Relaxed structures: P63/mmc Zr2N2S(0001) on P-6m2 InSe(0001)

4 cells of Zr2N2S(0001) on 3 of InSe(0001), with [2-1-10] along [1-100]; the film is strained by −3.5% and −3.5% in the plane and +2.8% along its normal. The learned potential PET-MAD placed the film on the substrate, for up to three pairs of terminations. DFT then relaxed up to 6 Å on each side of the interface, with the rest of the substrate held and the rest of the film rigid, and the same atoms of each slab alone.

The interface (24 In, 32 N, 16 S, 24 Se and 32 Zr atoms), relaxed in r2SCAN+rVV10:
128
Lattice="0 6.9732 0 -6.039 -3.4866 0 0 0 71.68" pbc="T T F"
Se -6.034 -3.48 6.594
Se -4.021 0.007 6.594
Se -2.008 3.493 6.594
In -6.034 -1.156 7.866
In -2.008 -1.156 7.866
In -4.021 2.331 7.866
In -2.013 -1.162 10.655
In -4.026 2.324 10.655
In 0 2.324 10.655
Se -4.026 0 11.923
Se 0 0 11.923
Se -2.013 3.487 11.923
Se -4.026 -2.324 15.045
Se -2.013 1.162 15.045
Se 0 4.649 15.045
In -4.026 0 16.313
In 0 0 16.313
In -2.013 3.487 16.313
In -4.026 0 19.1
In 0 0 19.1
In -2.013 3.487 19.1
Se -4.026 -2.324 20.368
Se -2.013 1.162 20.368
Se 0 4.649 20.368
Se -4.026 0 23.49
Se 0 0 23.49
Se -2.013 3.487 23.49
In -2.013 -1.162 24.758
In -4.026 2.324 24.758
In 0 2.324 24.758
In -2.013 -1.162 27.546
In -4.026 2.324 27.546
In 0 2.324 27.546
Se -4.026 0 28.813
Se 0 0 28.813
Se -2.013 3.487 28.813
Se -4.026 -2.324 31.935
Se -2.013 1.162 31.935
Se 0 4.649 31.935
In -4.026 0 33.205
In 0 0 33.199
In -2.014 3.486 33.186
In -4.027 -0.005 36.002
In -0.002 -0.001 35.985
In -2.016 3.482 35.954
Se -2.005 1.183 37.247
Se -4.011 4.625 37.246
Se -0.027 4.641 37.241
N -5.124 -1.767 40.385
N -2.097 -0.055 40.386
N -5.093 1.713 40.39
N -2.091 3.452 40.366
Zr -1.093 1.705 40.943
Zr -4.102 3.459 40.949
Zr -1.08 5.189 40.95
Zr -4.105 -0.036 40.975
S -3.095 -1.783 42.855
S -0.079 -0.035 42.853
S -3.095 1.712 42.855
S -0.083 3.449 42.855
Zr -4.104 -0.036 44.776
Zr -1.085 1.707 44.775
Zr -4.105 3.451 44.775
Zr -1.085 5.194 44.775
N -5.111 -1.779 45.269
N -2.092 -0.036 45.269
N -5.111 1.707 45.269
N -2.091 3.451 45.27
N -4.105 -0.036 47.027
N -1.085 1.707 47.027
N -4.105 3.45 47.027
N -1.085 5.194 47.027
Zr -5.11 -1.779 47.523
Zr -2.091 -0.035 47.523
Zr -5.11 1.708 47.523
Zr -2.091 3.451 47.523
S -3.096 -1.78 49.45
S -0.077 -0.037 49.45
S -3.096 1.706 49.45
S -0.077 3.449 49.45
Zr -5.111 -1.781 51.376
Zr -2.091 -0.038 51.376
Zr -5.111 1.706 51.376
Zr -2.091 3.449 51.376
N -4.104 -0.037 51.871
N -1.085 1.706 51.871
N -4.104 3.449 51.871
N -1.085 5.192 51.871
N -5.11 -1.78 53.625
N -2.091 -0.037 53.625
N -5.11 1.706 53.625
N -2.091 3.45 53.625
Zr -4.104 -0.037 54.122
Zr -1.085 1.706 54.122
Zr -4.104 3.449 54.122
Zr -1.085 5.192 54.122
S -3.097 -1.78 56.047
S -0.078 -0.037 56.047
S -3.097 1.707 56.047
S -0.078 3.45 56.047
Zr -4.104 -0.037 57.972
Zr -1.085 1.707 57.972
Zr -4.104 3.45 57.972
Zr -1.085 5.193 57.972
N -5.111 -1.779 58.469
N -2.092 -0.036 58.469
N -5.111 1.707 58.469
N -2.092 3.451 58.469
N -4.105 -0.036 60.222
N -1.085 1.707 60.222
N -4.105 3.45 60.222
N -1.085 5.194 60.222
Zr -5.111 -1.778 60.712
Zr -2.092 -0.034 60.712
Zr -5.111 1.709 60.712
Zr -2.092 3.452 60.712
S -3.098 -1.78 62.626
S -0.078 -0.036 62.626
S -3.098 1.707 62.626
S -0.078 3.45 62.626
Zr -5.11 -1.776 64.52
Zr -2.09 -0.033 64.52
Zr -5.11 1.71 64.52
Zr -2.09 3.454 64.52
N -4.103 -0.033 65.123
N -1.084 1.71 65.123
N -4.103 3.454 65.123
N -1.084 5.197 65.123

The strained slab of P63/mmc Zr2N2S(0001) alone (32 N, 16 S and 32 Zr atoms), relaxed in r2SCAN+rVV10:
80
Lattice="0 6.9732 0 -6.039 -3.4866 0 0 0 38.4" pbc="T T F"
N -5.11 -1.78 6.825
N -2.09 -0.036 6.825
N -5.109 1.707 6.825
N -2.09 3.45 6.825
Zr -4.103 -0.036 7.405
Zr -1.083 1.707 7.406
Zr -4.103 3.45 7.405
Zr -1.083 5.194 7.405
S -3.096 -1.78 9.306
S -0.076 -0.036 9.306
S -3.096 1.707 9.306
S -0.076 3.45 9.306
Zr -4.102 -0.037 11.223
Zr -1.082 1.707 11.224
Zr -4.102 3.45 11.223
Zr -1.082 5.193 11.223
N -5.108 -1.78 11.719
N -2.089 -0.037 11.719
N -5.108 1.707 11.719
N -2.089 3.45 11.719
N -4.102 -0.037 13.475
N -1.082 1.707 13.475
N -4.102 3.45 13.475
N -1.082 5.193 13.475
Zr -5.107 -1.779 13.97
Zr -2.088 -0.036 13.97
Zr -5.107 1.707 13.97
Zr -2.088 3.451 13.97
S -3.093 -1.781 15.897
S -0.074 -0.038 15.897
S -3.093 1.706 15.897
S -0.074 3.449 15.897
Zr -5.108 -1.781 17.823
Zr -2.088 -0.038 17.823
Zr -5.108 1.705 17.823
Zr -2.088 3.448 17.823
N -4.101 -0.038 18.319
N -1.082 1.705 18.319
N -4.101 3.449 18.319
N -1.082 5.192 18.319
N -5.107 -1.781 20.072
N -2.088 -0.038 20.072
N -5.107 1.706 20.072
N -2.088 3.449 20.072
Zr -4.101 -0.038 20.569
Zr -1.082 1.705 20.569
Zr -4.101 3.449 20.569
Zr -1.082 5.192 20.569
S -3.094 -1.781 22.495
S -0.075 -0.037 22.495
S -3.094 1.706 22.495
S -0.075 3.449 22.495
Zr -4.101 -0.037 24.42
Zr -1.082 1.706 24.42
Zr -4.101 3.449 24.42
Zr -1.082 5.193 24.42
N -5.108 -1.78 24.916
N -2.089 -0.037 24.916
N -5.108 1.707 24.916
N -2.089 3.45 24.916
N -4.102 -0.037 26.67
N -1.082 1.707 26.67
N -4.102 3.45 26.67
N -1.082 5.193 26.67
Zr -5.108 -1.778 27.159
Zr -2.089 -0.035 27.159
Zr -5.108 1.708 27.159
Zr -2.089 3.452 27.159
S -3.095 -1.78 29.073
S -0.075 -0.037 29.073
S -3.095 1.706 29.073
S -0.075 3.45 29.073
Zr -5.107 -1.777 30.968
Zr -2.087 -0.034 30.968
Zr -5.107 1.71 30.968
Zr -2.087 3.453 30.968
N -4.1 -0.033 31.57
N -1.081 1.71 31.57
N -4.1 3.453 31.57
N -1.081 5.197 31.57
